Relaxed structures from a DFT study of these cases:
- a Si dangling bond (backed by three Si, a model of the Pb1 centre) with added SH near the interface of SiO2 on Si(001)
- a Si dangling bond (backed by three Si, a model of the Pb1 centre) near the interface of SiO2 on Si(001)

They can include metastable forms and reference structures, such as a clean host or a free molecule. Learned potentials proposed many of the starting structures, and made any amorphous part.

A periodic cell (H6O86SSi166), relaxed in r2SCAN:
259
Lattice="12.1738 0 0 0 12.1738 0 -0.3008 0.1299 29.8115" pbc="T T T"
O 0.921 8.328 0.028
O 5.969 6.087 0.103
Si 9.366 11.286 0.139
O 3.843 1.388 0.254
Si 2.431 8.927 0.379
O 10.404 10.111 0.508
Si 2.282 0.939 0.555
Si 4.481 5.561 0.629
Si 5.328 1.918 0.729
Si 11.927 3.925 0.741
Si 7.452 6.642 0.671
Si 11.69 7.685 0.663
Si 7.13 10.66 0.759
Si 9.578 3.308 0.896
O 9.899 0.339 1.035
Si 2.342 10.981 1.669
Si 3.512 7.347 1.818
Si 7.2 8.609 1.946
Si 1.132 2.451 1.961
Si 8.42 4.99 2.033
Si 12.098 5.878 2.003
Si 10.898 9.451 1.95
Si 6.162 0.151 2.068
Si 4.836 3.752 2.069
Si 9.682 1.431 2.241
Si 5.318 8.025 3.246
Si 0.53 10.428 3.167
Si 4.18 11.575 3.178
Si 2.936 3.159 3.322
Si 1.767 6.655 3.266
Si 6.652 4.31 3.416
Si 10.245 5.568 3.402
Si 9.034 9.119 3.355
Si 7.859 0.75 3.526
Si 11.601 1.807 3.467
Si 3.55 1.241 4.58
Si 5.995 6.2 4.65
Si 1.133 8.563 4.553
Si 4.756 9.815 4.648
Si 10.882 3.699 4.714
Si 2.373 4.934 4.731
Si 8.457 10.982 4.709
Si -0.034 12.124 4.73
Si 7.223 2.542 4.838
Si 9.655 7.362 4.774
Si 1.786 0.627 6.034
Si 5.34 1.855 6.037
Si 4.208 5.545 6.05
Si 11.529 7.987 6.031
Si 2.934 9.168 5.989
Si 6.599 10.385 6.031
Si 9.083 3.109 6.12
Si 0.531 4.325 6.06
Si 7.803 6.755 6.072
Si 10.283 11.571 6.07
Si 5.99 0.039 7.394
Si 9.679 1.245 7.416
Si 1.146 2.472 7.383
Si 4.779 3.694 7.397
Si 8.438 4.935 7.443
Si -0.066 6.153 7.405
Si 3.572 7.367 7.393
Si 7.21 8.576 7.426
Si 10.891 9.768 7.438
Si 2.363 10.98 7.394
Si 7.829 0.651 8.747
Si 11.501 1.873 8.761
Si 2.96 3.093 8.755
Si 6.604 4.288 8.774
Si 10.28 5.546 8.771
Si 1.759 6.74 8.763
Si 5.393 7.952 8.782
Si 9.05 9.159 8.786
Si 0.54 10.406 8.775
Si 4.177 11.587 8.761
Si -0.07 0.066 10.132
Si 3.564 1.258 10.104
Si 7.237 2.471 10.126
Si 10.901 3.708 10.121
Si 2.374 4.912 10.126
Si 5.989 6.107 10.148
Si 1.13 8.561 10.11
Si 4.788 9.778 10.13
Si 8.439 11.01 10.114
Si 9.644 7.324 10.156
Si 1.75 0.671 11.496
Si 5.395 1.854 11.457
Si 9.066 3.114 11.479
Si 0.571 4.288 11.487
Si 4.171 5.506 11.534
Si 7.819 6.691 11.522
Si 11.485 7.941 11.476
Si 2.953 9.149 11.459
Si 6.614 10.406 11.475
Si 10.263 11.637 11.469
Si 5.998 0.058 12.84
Si 9.682 1.307 12.834
Si -0.03 6.112 12.824
Si 7.19 8.559 12.803
Si 10.835 9.78 12.785
Si 2.335 10.971 12.784
Si 1.188 2.492 12.904
Si 4.808 3.646 12.859
Si 8.448 4.875 12.931
Si 3.534 7.358 12.869
Si 8.993 9.207 14.135
Si 0.503 10.334 14.107
Si 4.144 11.558 14.146
Si 7.832 0.753 14.173
Si 11.499 1.909 14.224
Si 10.36 5.519 14.198
Si 5.375 7.987 14.181
Si 3.053 3.017 14.297
Si 6.58 4.231 14.287
Si 1.738 6.705 14.266
Si 9.724 7.408 15.448
Si -0.097 12.162 15.435
Si 5.975 6.167 15.498
Si 8.371 11.073 15.454
Si 3.595 1.107 15.64
Si 10.926 3.717 15.647
Si 2.506 4.895 15.611
Si 1.051 8.553 15.576
Si 4.775 9.788 15.568
Si 7.152 2.398 15.756
Si 7.943 6.592 16.654
Si 10.282 11.448 16.74
Si 1.78 0.11 16.821
Si 2.83 9.358 16.838
Si 6.442 10.933 16.796
Si 8.891 3.557 16.894
Si 0.684 4.328 16.937
Si 11.25 8.47 16.905
Si 5.544 1.057 17.009
Si 4.306 5.573 17.026
O 8.294 5.068 17.142
O 10.734 9.966 17.275
O 2.325 10.828 17.342
O 0.397 5.791 17.596
H 4.797 4.348 17.729
H 10.038 0.161 17.908
O 7.841 7.629 17.909
O 1.27 0.777 18.215
O 1.044 3.365 18.209
O 3.063 8.423 18.181
O 6.881 10.162 18.193
O 9.233 3.102 18.432
O 11.347 7.85 18.414
Si 4.137 7.295 18.665
Si 11.713 6.347 18.846
Si 7.023 8.672 18.821
O 10.373 5.471 18.991
O 5.532 8.069 18.974
Si 1.593 2.106 19.058
Si 4.614 1.357 19.206
O 3.205 2.206 19.246
Si 9.675 4.148 19.599
O 4.328 12.028 19.792
O 3.71 6.694 20.137
O 5.629 2.137 20.202
O 0.434 6.319 20.171
O 7.836 8.791 20.207
O 8.408 4.631 20.447
O 0.801 1.983 20.465
O 10.775 3.415 20.489
H 2.135 11.004 20.567
O 6.063 5.689 20.788
Si 3.467 11.38 21.031
O 10.596 0.862 21.109
O 8.01 1.464 21.076
H 2.411 7.932 21.125
O 8.723 11.133 21.085
Si 11.539 2.189 21.177
Si 4.706 6.335 21.389
Si 6.562 2.02 21.518
Si 7.269 4.913 21.531
Si 8.13 9.691 21.519
Si 9.12 0.421 21.625
O 4.217 10.078 21.632
Si 0.543 6.896 21.672
O 1.736 7.974 21.811
O 6.741 3.505 22.137
O 11.326 7.613 22.058
O 3.359 0.323 22.202
O 5.085 7.691 22.169
O 4.009 5.23 22.338
O 6.731 9.826 22.305
O 9.211 9.032 22.5
O 5.873 1.057 22.635
O 0.759 5.604 22.623
Si 5.243 9.251 22.555
O 11.754 2.629 22.716
O 7.766 5.84 22.764
O 9.045 0.478 23.244
Si 4.345 1.113 23.203
O 3.895 2.659 23.154
O 9.959 4.57 23.201
Si 10.397 8.224 23.214
Si 3.872 4.202 23.584
Si 10.973 3.487 23.844
Si 8.945 5.651 23.858
O 9.729 7.038 24.102
Si 1.054 5.25 24.165
O 11.291 9.142 24.211
O 4.972 9.419 24.151
O 2.448 4.471 24.289
O 11.338 0.25 24.423
Si 9.868 0.9 24.56
O 4.26 0.43 24.677
O 10.053 2.496 24.723
O -0.105 4.266 24.739
O 5.034 4.455 24.692
O 1.709 11.989 24.941
O 1.072 6.62 25.001
O 4.843 7.005 25.013
O 8.378 5.114 25.264
Si 5.421 8.468 25.389
O 7.045 8.505 25.583
Si 0.235 12.152 25.588
Si 3.097 12.245 25.747
Si 4.945 5.613 25.823
Si 11.169 9.373 25.819
O 9.14 0.373 25.877
O 9.574 9.422 26.073
O -0.25 10.747 26.277
Si 1.075 7.346 26.44
O 2.21 8.494 26.393
O 0.336 1.301 26.564
O 11.829 8.119 26.625
Si 8.058 9.273 26.596
O 2.932 1.352 26.737
Si 7.737 5.111 26.74
O 3.665 5.303 26.74
O 6.266 5.777 26.729
O 3.291 10.946 26.684
O 4.749 8.858 26.807
O 7.465 10.769 26.797
O 7.441 3.607 27.218
Si 3.275 9.411 27.188
Si 8.31 12.101 27.164
Si 1.583 1.917 27.447
O 1.782 3.541 27.583
O 1.363 6.198 27.57
O 7.338 1.095 27.671
O 8.723 5.922 27.741
Si 2.478 5.015 27.788
O 8.147 8.505 28.015
Si 7.314 2.53 28.402
O 9.312 11.736 28.381
Si 8.713 7.186 28.787
O 2.896 9.282 28.76
O 1.301 1.232 28.892
S 5.461 10.952 28.926
H -0.137 4.3 29.146
O 5.935 2.571 29.266
O 8.595 2.802 29.346
O 3.162 5.164 29.254
O 10.234 7.445 29.343
H 4.421 11.17 29.75

A periodic cell (H6O86SSi166), relaxed in r2SCAN:
259
Lattice="12.1738 0 0 0 12.1738 0 -0.3008 0.1299 29.8115" pbc="T T T"
O 0.916 8.322 0.035
O 5.963 6.09 0.108
Si 9.367 11.279 0.156
O 3.836 1.404 0.258
Si 2.43 8.924 0.372
O 10.425 10.115 0.514
Si 2.286 0.928 0.557
Si 4.476 5.559 0.637
Si 5.321 1.921 0.739
Si 11.925 3.918 0.743
Si 7.447 6.641 0.681
Si 11.685 7.682 0.668
Si 7.141 10.648 0.803
Si 9.575 3.304 0.896
O 9.913 0.346 1.028
Si 2.353 10.972 1.663
Si 3.508 7.347 1.82
Si 1.13 2.441 1.961
Si 8.416 4.985 2.035
Si 12.092 5.872 2.004
Si 7.196 8.598 1.973
Si 10.905 9.449 1.959
Si 6.15 0.151 2.082
Si 4.832 3.753 2.08
Si 9.685 1.429 2.241
Si 0.538 10.426 3.168
Si 4.173 11.569 3.184
Si 2.93 3.153 3.327
Si 1.762 6.652 3.268
Si 5.308 8.019 3.258
Si 6.651 4.308 3.423
Si 10.243 5.563 3.406
Si 9.039 9.115 3.363
Si 7.86 0.75 3.524
Si 11.601 1.804 3.472
Si 3.543 1.235 4.586
Si 1.131 8.56 4.557
Si 10.88 3.695 4.719
Si 2.369 4.93 4.733
Si 5.992 6.195 4.659
Si 4.751 9.812 4.657
Si 8.453 10.981 4.711
Si -0.035 12.118 4.732
Si 7.221 2.537 4.842
Si 9.655 7.356 4.78
Si 1.781 0.624 6.041
Si 5.337 1.85 6.04
Si 11.529 7.983 6.036
Si 2.93 9.163 5.996
Si 6.596 10.382 6.035
Si 9.081 3.105 6.125
Si 0.528 4.322 6.064
Si 4.203 5.539 6.055
Si 7.801 6.752 6.078
Si 10.28 11.567 6.072
Si 5.987 0.035 7.399
Si 9.676 1.241 7.42
Si 1.142 2.468 7.388
Si 4.776 3.688 7.402
Si 8.435 4.931 7.447
Si -0.068 6.149 7.41
Si 3.569 7.362 7.399
Si 7.207 8.573 7.431
Si 10.888 9.764 7.441
Si 2.359 10.976 7.4
Si 7.826 0.647 8.751
Si 11.497 1.869 8.766
Si 2.957 3.088 8.759
Si 6.601 4.284 8.778
Si 10.277 5.541 8.776
Si 1.756 6.735 8.769
Si 5.39 7.947 8.786
Si 9.047 9.155 8.791
Si 0.536 10.402 8.78
Si 4.173 11.582 8.766
Si -0.074 0.061 10.136
Si 3.561 1.253 10.109
Si 7.233 2.467 10.13
Si 10.897 3.703 10.126
Si 2.372 4.906 10.131
Si 1.125 8.556 10.114
Si 4.785 9.773 10.135
Si 8.436 11.005 10.118
Si 5.986 6.102 10.153
Si 9.64 7.319 10.16
Si 1.747 0.665 11.501
Si 5.392 1.849 11.461
Si 9.062 3.109 11.484
Si 0.568 4.283 11.492
Si 4.168 5.501 11.539
Si 7.815 6.686 11.527
Si 11.481 7.935 11.481
Si 2.949 9.143 11.463
Si 6.611 10.4 11.479
Si 10.259 11.632 11.473
Si 9.678 1.301 12.838
Si -0.034 6.106 12.829
Si 7.186 8.554 12.808
Si 10.831 9.774 12.789
Si 2.331 10.965 12.789
Si 5.995 12.226 12.845
Si 1.185 2.486 12.909
Si 4.805 3.64 12.863
Si 8.445 4.869 12.935
Si 3.53 7.352 12.874
Si 8.989 9.201 14.14
Si 0.499 10.327 14.111
Si 7.828 0.747 14.178
Si 11.495 1.902 14.228
Si 10.356 5.512 14.203
Si 5.372 7.981 14.185
Si 4.141 11.552 14.15
Si 3.05 3.011 14.301
Si 6.576 4.225 14.291
Si 1.735 6.698 14.271
Si -0.102 12.155 15.439
Si 5.972 6.161 15.502
Si 9.72 7.402 15.452
Si 8.367 11.067 15.46
Si 3.591 1.101 15.644
Si 2.502 4.887 15.616
Si 1.046 8.546 15.581
Si 4.771 9.782 15.573
Si 10.922 3.709 15.651
Si 7.148 2.392 15.76
Si 7.94 6.586 16.659
Si 10.279 11.441 16.745
Si 1.776 0.103 16.823
Si 2.826 9.352 16.842
Si 6.438 10.927 16.801
Si 8.887 3.551 16.899
Si 0.68 4.319 16.941
Si 11.245 8.463 16.91
Si 5.539 1.051 17.013
Si 4.302 5.566 17.029
O 8.292 5.062 17.147
O 10.73 9.959 17.282
O 2.321 10.822 17.346
O 0.39 5.783 17.597
H 4.795 4.343 17.733
H 10.035 0.154 17.913
O 7.837 7.623 17.913
O 1.265 0.771 18.218
O 1.038 3.359 18.216
O 3.059 8.417 18.185
O 6.877 10.155 18.199
O 9.227 3.095 18.437
O 11.341 7.841 18.42
Si 4.133 7.288 18.667
Si 11.71 6.338 18.849
Si 7.018 8.665 18.825
O 10.372 5.46 19.002
O 5.527 8.063 18.978
Si 1.586 2.098 19.063
Si 4.608 1.351 19.209
O 3.198 2.197 19.253
Si 9.67 4.139 19.606
O 4.325 12.02 19.794
O 3.707 6.688 20.139
O 5.623 2.13 20.206
O 0.437 6.31 20.17
O 7.827 8.782 20.214
O 0.791 1.97 20.468
O 10.764 3.4 20.499
O 8.402 4.625 20.453
H 2.136 10.986 20.57
O 6.06 5.685 20.797
Si 3.466 11.372 21.034
O 10.586 0.845 21.116
O 8.004 1.456 21.082
H 2.408 7.914 21.133
O 8.709 11.123 21.095
Si 11.529 2.172 21.182
Si 4.698 6.328 21.393
Si 6.556 2.013 21.522
Si 7.264 4.906 21.538
Si 8.127 9.677 21.527
Si 9.109 0.41 21.635
O 4.223 10.075 21.638
Si 0.544 6.872 21.677
O 1.743 7.942 21.829
O 6.734 3.497 22.142
O 11.329 7.592 22.065
O 3.352 0.317 22.201
O 5.073 7.68 22.182
O 3.999 5.22 22.336
O 6.733 9.802 22.326
O 9.219 9.019 22.498
O 5.866 1.048 22.637
O 0.751 5.57 22.618
Si 5.239 9.24 22.564
O 11.744 2.608 22.723
O 7.763 5.83 22.774
Si 4.338 1.104 23.204
O 3.891 2.652 23.159
O 9.959 4.56 23.207
Si 10.4 8.21 23.217
O 9.03 0.466 23.254
Si 3.869 4.196 23.585
Si 10.964 3.469 23.848
Si 8.945 5.64 23.865
O 9.727 7.029 24.107
Si 1.045 5.225 24.162
O 11.293 9.131 24.212
O 4.962 9.411 24.161
O 2.448 4.463 24.297
O 11.318 0.237 24.437
Si 9.848 0.889 24.573
O 4.25 0.42 24.676
O 10.037 2.486 24.728
O -0.106 4.238 24.743
O 5.036 4.457 24.687
O 1.695 11.988 24.939
O 1.045 6.6 24.989
O 4.815 7.004 25.042
O 8.383 5.105 25.273
Si 5.412 8.462 25.398
O 7.036 8.485 25.587
Si 0.224 12.145 25.595
Si 3.084 12.241 25.745
Si 4.941 5.601 25.83
Si 11.171 9.361 25.82
O 9.121 0.372 25.894
O 9.576 9.403 26.072
O 2.212 8.472 26.343
O -0.25 10.735 26.283
Si 1.069 7.328 26.425
O 0.326 1.292 26.572
O 11.833 8.109 26.629
Si 8.059 9.262 26.586
O 2.923 1.346 26.736
Si 7.736 5.103 26.747
O 6.267 5.772 26.727
O 3.276 10.936 26.677
O 3.671 5.268 26.751
O 4.745 8.878 26.821
O 7.452 10.755 26.766
O 7.436 3.599 27.225
Si 3.239 9.399 27.167
Si 8.28 12.087 27.173
Si 1.576 1.906 27.455
O 1.774 3.53 27.594
O 1.371 6.189 27.558
O 7.312 1.084 27.68
Si 2.476 5 27.795
O 8.716 5.92 27.75
O 8.13 8.502 28.014
H 5.673 9.989 28.314
Si 7.305 2.521 28.408
O 9.277 11.711 28.389
O 2.865 9.24 28.73
Si 8.704 7.187 28.793
O 1.299 1.215 28.896
H -0.14 4.296 29.149
S 5.338 10.998 29.132
O 5.929 2.573 29.276
O 8.59 2.791 29.348
O 3.155 5.162 29.262
O 10.225 7.452 29.346

A periodic cell (H6O86SSi166), relaxed in HSE06:
259
Lattice="12.1738 0 0 0 12.1738 0 -0.3008 0.1299 29.8115" pbc="T T T"
O 5.972 6.109 0.137
O 0.921 8.338 0.065
Si 9.378 11.299 0.176
O 3.844 1.407 0.294
Si 2.433 8.943 0.39
O 10.441 10.149 0.546
Si 2.293 0.939 0.584
Si 4.483 5.575 0.647
Si 7.455 6.657 0.703
Si 11.687 7.7 0.687
Si 5.33 1.927 0.757
Si 11.925 3.932 0.778
Si 7.155 10.658 0.826
Si 9.578 3.325 0.93
O 9.9 0.376 1.039
Si 2.358 10.985 1.688
Si 3.512 7.36 1.831
Si 1.134 2.453 1.984
Si 12.095 5.891 2.025
Si 7.203 8.611 1.995
Si 10.913 9.466 1.98
Si 6.154 0.157 2.1
Si 4.837 3.765 2.087
Si 8.421 5.005 2.062
Si 9.684 1.444 2.262
Si 0.546 10.436 3.188
Si 4.178 11.579 3.199
Si 2.937 3.167 3.338
Si 1.768 6.666 3.28
Si 5.31 8.031 3.27
Si 6.651 4.321 3.436
Si 10.248 5.58 3.425
Si 9.045 9.127 3.379
Si 7.861 0.76 3.542
Si 11.605 1.812 3.486
Si 3.548 1.247 4.593
Si 1.139 8.571 4.569
Si 10.884 3.706 4.725
Si 2.374 4.943 4.741
Si 5.994 6.209 4.667
Si 4.755 9.822 4.668
Si 8.457 10.991 4.723
Si -0.032 12.128 4.746
Si 9.66 7.371 4.796
Si 7.223 2.55 4.853
Si 1.786 0.636 6.046
Si 5.338 1.861 6.045
Si 11.535 7.995 6.045
Si 2.935 9.174 6.005
Si 6.6 10.392 6.043
Si 9.084 3.118 6.128
Si 0.532 4.333 6.068
Si 4.207 5.551 6.061
Si 7.803 6.764 6.084
Si 10.283 11.578 6.08
Si 5.989 0.047 7.399
Si 9.678 1.253 7.42
Si 1.145 2.48 7.388
Si 4.778 3.699 7.402
Si 8.438 4.942 7.448
Si -0.064 6.159 7.411
Si 3.573 7.372 7.402
Si 7.21 8.583 7.434
Si 10.892 9.776 7.445
Si 2.362 10.988 7.402
Si 7.829 0.658 8.748
Si 11.5 1.881 8.762
Si 2.959 3.098 8.756
Si 6.604 4.294 8.774
Si 10.281 5.552 8.772
Si 1.759 6.745 8.766
Si 5.394 7.957 8.786
Si 9.05 9.165 8.789
Si 0.539 10.415 8.779
Si 4.176 11.594 8.763
Si -0.072 0.075 10.129
Si 3.563 1.264 10.103
Si 7.236 2.478 10.123
Si 10.9 3.714 10.119
Si 2.374 4.916 10.124
Si 5.989 6.111 10.146
Si 1.127 8.567 10.106
Si 4.787 9.785 10.127
Si 8.439 11.017 10.11
Si 9.642 7.329 10.153
Si 1.748 0.678 11.49
Si 5.394 1.86 11.45
Si 9.064 3.119 11.472
Si 0.57 4.291 11.481
Si 4.171 5.51 11.527
Si 7.818 6.693 11.516
Si 11.484 7.945 11.469
Si 2.951 9.153 11.45
Si 6.614 10.413 11.466
Si 10.261 11.645 11.462
Si 5.999 0.064 12.829
Si 9.68 1.313 12.825
Si 4.805 3.65 12.85
Si -0.032 6.116 12.812
Si 7.189 8.564 12.787
Si 10.834 9.786 12.771
Si 2.331 10.975 12.77
Si 1.186 2.497 12.897
Si 8.445 4.876 12.922
Si 3.531 7.361 12.856
Si 8.99 9.214 14.114
Si 0.502 10.335 14.09
Si 4.142 11.565 14.124
Si 7.829 0.76 14.162
Si 11.496 1.911 14.211
Si 10.358 5.52 14.183
Si 1.737 6.707 14.248
Si 5.374 7.991 14.159
Si 3.051 3.022 14.287
Si 6.575 4.232 14.276
Si 9.72 7.414 15.419
Si 8.371 11.078 15.435
Si -0.1 12.161 15.416
Si 5.972 6.172 15.477
Si 4.772 9.795 15.537
Si 3.591 1.107 15.619
Si 10.922 3.719 15.632
Si 2.501 4.902 15.597
Si 1.052 8.553 15.556
Si 7.142 2.401 15.744
Si 7.941 6.602 16.627
Si 10.284 11.441 16.72
Si 1.78 0.105 16.796
Si 2.835 9.358 16.811
Si 6.437 10.936 16.764
Si 8.882 3.567 16.874
Si 0.682 4.323 16.922
Si 11.248 8.464 16.876
Si 5.533 1.05 16.992
Si 4.306 5.576 17.002
O 8.293 5.078 17.105
O 10.738 9.959 17.244
O 2.328 10.825 17.311
O 0.389 5.774 17.596
H 4.797 4.35 17.699
H 10.042 0.146 17.894
O 7.843 7.641 17.878
O 3.08 8.421 18.146
O 1.273 0.767 18.192
O 1.054 3.347 18.177
O 6.869 10.162 18.158
O 9.207 3.116 18.414
O 11.334 7.838 18.381
Si 4.148 7.296 18.641
Si 11.698 6.343 18.831
Si 7.024 8.679 18.792
O 5.542 8.064 18.95
Si 1.59 2.093 19.037
O 10.362 5.466 18.987
Si 4.603 1.335 19.2
O 3.2 2.19 19.237
Si 9.661 4.145 19.587
O 4.306 12.016 19.798
O 3.724 6.699 20.115
O 5.632 2.101 20.188
O 0.408 6.327 20.161
O 7.835 8.813 20.177
O 0.782 1.97 20.434
O 10.756 3.39 20.461
O 8.409 4.631 20.453
H 2.125 10.99 20.599
O 6.079 5.712 20.795
O 10.584 0.85 21.116
O 8.002 1.452 21.102
H 2.409 7.91 21.089
O 8.712 11.131 21.108
Si 3.458 11.38 21.051
Si 11.526 2.176 21.157
Si 4.707 6.34 21.375
Si 6.549 2.009 21.515
Si 7.267 4.908 21.532
Si 8.124 9.682 21.507
Si 9.114 0.415 21.648
Si 0.536 6.912 21.654
O 4.22 10.093 21.663
O 1.724 7.995 21.758
O 6.718 3.501 22.109
O 11.33 7.627 22.062
O 3.349 0.332 22.21
O 5.051 7.688 22.18
O 4.01 5.22 22.303
O 6.729 9.79 22.3
O 9.206 9.015 22.478
O 5.856 1.066 22.642
O 0.771 5.625 22.605
Si 5.238 9.243 22.567
O 11.746 2.627 22.691
O 7.761 5.806 22.785
Si 4.331 1.122 23.212
O 3.887 2.667 23.164
O 9.967 4.571 23.207
Si 10.387 8.224 23.209
O 9.051 0.474 23.266
Si 3.877 4.216 23.564
Si 10.982 3.482 23.829
Si 8.95 5.639 23.869
Si 1.06 5.258 24.141
O 9.718 7.036 24.088
O 11.267 9.144 24.214
O 4.985 9.41 24.165
O 2.461 4.5 24.271
O 11.329 0.254 24.461
Si 9.863 0.907 24.585
O 4.243 0.443 24.686
O 10.065 2.501 24.717
O -0.083 4.256 24.707
O 5.041 4.487 24.662
O 1.063 6.618 24.988
O 1.697 12 24.959
O 4.816 7.023 25.078
O 8.41 5.114 25.289
Si 5.417 8.48 25.42
O 7.036 8.509 25.623
Si 0.229 12.15 25.618
Si 4.948 5.603 25.83
Si 11.171 9.363 25.823
Si 3.085 12.258 25.759
O 9.132 0.408 25.91
O 9.583 9.4 26.098
O -0.249 10.735 26.284
Si 1.084 7.336 26.426
O 2.219 8.486 26.367
O 0.335 1.286 26.607
O 11.845 8.113 26.619
Si 8.068 9.28 26.614
O 6.278 5.762 26.717
O 3.276 10.955 26.69
O 2.926 1.358 26.753
Si 7.752 5.111 26.757
O 3.69 5.239 26.752
O 4.744 8.909 26.834
O 7.479 10.778 26.785
O 7.458 3.613 27.247
Si 3.239 9.422 27.185
Si 8.302 12.111 27.191
Si 1.583 1.912 27.48
O 1.394 6.191 27.548
O 1.781 3.535 27.619
O 7.337 1.104 27.708
Si 2.494 5.002 27.799
O 8.712 5.943 27.763
O 8.136 8.521 28.039
H 5.685 10.012 28.335
Si 7.319 2.54 28.434
O 9.291 11.727 28.409
O 2.864 9.272 28.749
Si 8.709 7.203 28.81
O 1.314 1.228 28.922
H -0.147 4.304 29.182
S 5.354 11.012 29.161
O 5.941 2.576 29.297
O 3.173 5.187 29.262
O 8.591 2.828 29.38
O 10.225 7.467 29.37
